Relaxed structures from a DFT study of a 4-layer stack of MoS2 in AbA CaC AbA BaB stacking; sites lettered from the bottom, anions in capitals

They can include metastable forms, forms that only their symmetry keeps from distorting, and reference structures, such as a clean host or a free molecule. Many lattices were held, and may come from another functional.

A free-standing sheet (4 Mo and 8 S atoms), relaxed in r2SCAN+rVV10:
12
Lattice="2.7463 -1.5856 0 2.7463 1.5856 0 0 0 37" pbc="T T F"
S 0 0 7.615
Mo 1.831 0 9.173
S 0 0 10.732
S 3.662 0 13.832
Mo 0 0 15.391
S 3.662 0 16.949
S 0 0 20.042
Mo 1.831 0 21.6
S 0 0 23.159
S 1.831 0 26.277
Mo 0 0 27.836
S 1.831 0 29.395

A free-standing sheet (4 Mo and 8 S atoms), relaxed in rev-vdW-DF2:
12
Lattice="2.7394 -1.5816 0 2.7394 1.5816 0 0 0 37" pbc="T T F"
S 0 0 7.68
Mo 1.826 0 9.251
S 0 0 10.822
S 3.653 0 13.842
Mo 0 0 15.414
S 3.653 0 16.986
S 0 0 20.003
Mo 1.826 0 21.574
S 0 0 23.147
S 1.826 0 26.188
Mo 0 0 27.761
S 1.826 0 29.332

A free-standing sheet (4 Mo and 8 S atoms), relaxed in optB86b-vdW:
12
Lattice="2.7376 -1.5805 0 2.7376 1.5805 0 0 0 37" pbc="T T F"
S 0 0 7.65
Mo 1.825 0 9.222
S 0 0 10.794
S 3.65 0 13.832
Mo 0 0 15.404
S 3.65 0 16.977
S 0 0 20.012
Mo 1.825 0 21.584
S 0 0 23.158
S 1.825 0 26.216
Mo 0 0 27.79
S 1.825 0 29.361

A free-standing sheet (4 Mo and 8 S atoms), relaxed in LDA:
12
Lattice="2.7023 -1.5602 0 2.7023 1.5602 0 0 0 37" pbc="T T F"
S 0 0 7.917
Mo 1.802 0 9.474
S 0 0 11.032
S 3.603 0 13.926
Mo 0 0 15.485
S 3.603 0 17.043
S 0 0 19.941
Mo 1.802 0 21.498
S 0 0 23.058
S 1.802 0 25.984
Mo 0 0 27.543
S 1.802 0 29.1
